Relaxed point defects in Ni7PtSi8 (P-1)

Each is one defect in a periodic cell, named by the atoms that it adds and removes. Nearby atoms may have rearranged, and its site needn't be the most stable one. Unless it was free, the lattice is the bulk crystal's, which may come from another functional.

Sn in place of one Ni atom (Ni27Pt4Si32Sn), relaxed in r2SCAN:
64
Lattice="-4.1587 3.8313 -6.7451 4.1483 -3.8359 -6.7494 -7.0043 -7.6241 -0.0017" pbc="T T T"
Si -7.034 -6.703 -12.65
Si -3.338 -2.808 -12.643
Ni -2.593 -1.188 -10.976
Ni -6.06 -4.992 -10.913
Ni -4.83 -2.613 -10.925
Si -0.315 -0.95 -10.907
Ni -1.357 1.165 -10.895
Si -3.766 -4.648 -10.809
Si -2.234 -7.189 -9.357
Si -6.695 -6.646 -9.285
Ni -4.444 -6.386 -9.298
Si 1.253 -3.497 -9.285
Si -6.37 -3.401 -9.273
Si -3.176 -2.813 -9.304
Ni -0.914 -2.617 -9.27
Ni 1.281 -1.217 -9.29
Si -2.922 0.396 -9.339
Ni -2.152 -4.953 -9.247
Si -8.245 -4.318 -7.798
Si -4.265 -8.024 -7.677
Ni -4.817 -2.651 -7.651
Ni 2.781 -2.681 -7.676
Si -4.902 -0.384 -7.664
Pt -1.918 -8.81 -7.602
Ni -0.668 -6.431 -7.617
Ni -6.046 -5.025 -7.645
Ni 1.574 -5.022 -7.598
Si -3.763 -4.759 -7.624
Si -0.633 -4.176 -7.57
Pt -2.556 -1.188 -7.567
Si -0.186 -1.024 -7.569
Ni -1.292 1.126 -7.625
Ni -5.691 -8.824 -5.866
Si -6.827 -6.646 -5.894
Pt -4.466 -6.432 -5.9
Ni -9.877 -4.923 -5.893
Ni -2.175 -4.949 -5.891
Si -6.013 -3.509 -5.914
Si 1.282 -3.448 -5.912
Si -3.229 -2.858 -5.865
Sn -8.598 -2.622 -5.863
Ni -0.932 -2.621 -5.887
Ni -6.415 -1.187 -5.886
Pt -5.127 1.206 -5.899
Si -2.13 -7.214 -5.819
Si -2.788 0.426 -5.823
Ni -6.058 -5.03 -4.192
Si -3.789 -4.744 -4.178
Si -0.629 -4.17 -4.231
Ni -4.803 -2.628 -4.177
Ni -2.561 -1.215 -4.213
Si -0.295 -1.036 -4.231
Si -4.779 -0.396 -4.15
Ni -1.319 1.091 -4.167
Si -4.115 -8.043 -4.134
Si -8.237 -4.342 -3.986
Ni -5.702 -8.82 -2.562
Si -6.682 -6.706 -2.573
Ni -2.158 -4.959 -2.605
Ni -0.942 -2.594 -2.555
Ni -4.416 -6.399 -2.538
Si -3.192 -2.742 -2.544
Si -3.669 -4.629 -0.992
Si -0.281 -0.962 -0.898

Sn in place of one Pt atom (Ni28Pt3Si32Sn), relaxed in r2SCAN:
64
Lattice="-4.1587 3.8313 -6.7451 4.1483 -3.8359 -6.7494 -7.0043 -7.6241 -0.0017" pbc="T T T"
Si -3.326 -2.812 -12.655
Si -6.743 -6.657 -12.628
Si -3.815 -4.864 -10.987
Ni -4.843 -2.65 -10.97
Ni -1.315 1.176 -10.968
Ni -6.071 -5.035 -10.934
Ni -2.592 -1.202 -10.947
Si -0.319 -0.931 -10.915
Si -3.23 -2.991 -9.454
Si -2.958 0.528 -9.472
Ni -5.672 -8.799 -9.358
Si -2.267 -7.229 -9.348
Si -6.722 -6.617 -9.278
Ni -4.46 -6.405 -9.305
Ni -2.172 -4.994 -9.281
Si 1.287 -3.464 -9.286
Si -6.354 -3.444 -9.269
Ni -0.937 -2.625 -9.248
Si -4.239 -8.032 -7.679
Si -5.125 -0.353 -7.687
Pt -1.898 -8.834 -7.596
Ni -0.65 -6.466 -7.624
Ni -6.068 -4.997 -7.611
Ni 1.579 -5.025 -7.614
Si -3.775 -4.762 -7.628
Si -8.276 -4.191 -7.581
Si -0.635 -4.217 -7.583
Ni 2.807 -2.679 -7.604
Ni -4.763 -2.647 -7.603
Sn -2.549 -1.222 -7.602
Si 0 -0.986 -7.596
Ni -1.297 1.144 -7.614
Si -6.835 -6.618 -5.89
Pt -4.468 -6.435 -5.909
Ni -2.162 -4.979 -5.901
Ni -9.834 -4.89 -5.895
Si 1.297 -3.465 -5.903
Si -6.349 -3.433 -5.922
Ni -8.584 -2.606 -5.9
Ni -0.937 -2.642 -5.9
Ni -6.355 -1.181 -5.859
Pt -5.112 1.224 -5.891
Ni -5.686 -8.827 -5.828
Si -2.141 -7.252 -5.829
Si -3.251 -2.971 -5.737
Si -2.77 0.516 -5.692
Ni -6.104 -5.005 -4.226
Si -3.842 -4.791 -4.159
Si -0.651 -4.206 -4.229
Si -8.281 -4.146 -4.227
Ni -4.85 -2.657 -4.173
Ni -2.557 -1.224 -4.206
Si -0.301 -0.993 -4.212
Si -4.1 -8.038 -4.139
Ni -8.293 -6.426 -4.139
Si -4.762 -0.416 -4.139
Si -6.692 -6.671 -2.551
Ni -2.207 -5.009 -2.614
Ni -0.979 -2.573 -2.581
Ni -5.675 -8.744 -2.527
Ni -4.409 -6.439 -2.512
Si -3.221 -2.807 -2.531
Si -3.679 -4.825 -0.852
Si -0.283 -0.933 -0.881

Sn in place of one Si atom (Ni28Pt4Si31Sn), relaxed in r2SCAN:
64
Lattice="-4.1587 3.8313 -6.7451 4.1483 -3.8359 -6.7494 -7.0043 -7.6241 -0.0017" pbc="T T T"
Si -3.331 -2.804 -12.657
Si -6.742 -6.66 -12.58
Ni -2.605 -1.205 -10.97
Ni -6.063 -5.022 -10.907
Si -3.791 -4.781 -10.933
Ni -4.819 -2.631 -10.939
Si -0.355 -0.947 -10.872
Ni -1.34 1.157 -10.935
Si -2.239 -7.227 -9.353
Si -2.917 0.398 -9.356
Ni -5.685 -8.814 -9.323
Si -6.694 -6.633 -9.272
Ni -4.441 -6.417 -9.318
Ni -2.179 -4.979 -9.277
Si 1.288 -3.465 -9.277
Si -6.337 -3.399 -9.305
Si -3.204 -2.872 -9.322
Ni -0.926 -2.631 -9.264
Si -4.236 -8.039 -7.678
Si -4.894 -0.391 -7.668
Pt -1.893 -8.846 -7.593
Ni -0.659 -6.454 -7.624
Ni -6.006 -5.008 -7.625
Ni 1.581 -5.018 -7.612
Si -3.762 -4.776 -7.63
Si -0.634 -4.2 -7.587
Sn -8.406 -4.145 -7.582
Ni -4.836 -2.668 -7.601
Ni 2.834 -2.696 -7.605
Pt -2.568 -1.215 -7.589
Si -0.177 -1.053 -7.597
Ni -1.273 1.043 -7.63
Si -6.808 -6.633 -5.909
Pt -4.449 -6.446 -5.899
Ni -2.165 -4.966 -5.909
Si 1.298 -3.461 -5.912
Si -6.317 -3.405 -5.879
Si -3.226 -2.863 -5.867
Ni -0.935 -2.634 -5.899
Ni -6.362 -1.157 -5.872
Ni 1.306 -1.21 -5.873
Pt -5.125 1.205 -5.906
Si -2.118 -7.25 -5.821
Si -2.789 0.393 -5.817
Ni -8.604 -2.509 -5.735
Ni -2.909 2.664 -5.748
Si -0.339 -1.006 -4.266
Ni -6.085 -5 -4.24
Si -3.789 -4.72 -4.212
Si -8.274 -4.181 -4.211
Si -0.644 -4.187 -4.232
Ni -4.816 -2.637 -4.2
Ni -2.571 -1.224 -4.192
Ni -1.327 1.166 -4.192
Si -4.105 -8.06 -4.143
Si -4.769 -0.399 -4.14
Ni -4.428 -6.324 -2.672
Ni 1.227 -1.202 -2.651
Si -6.701 -6.674 -2.604
Ni -2.182 -4.958 -2.573
Ni -0.962 -2.608 -2.561
Si -3.212 -2.794 -2.523
Si -3.69 -4.798 -0.852
Si -0.276 -0.965 -0.882
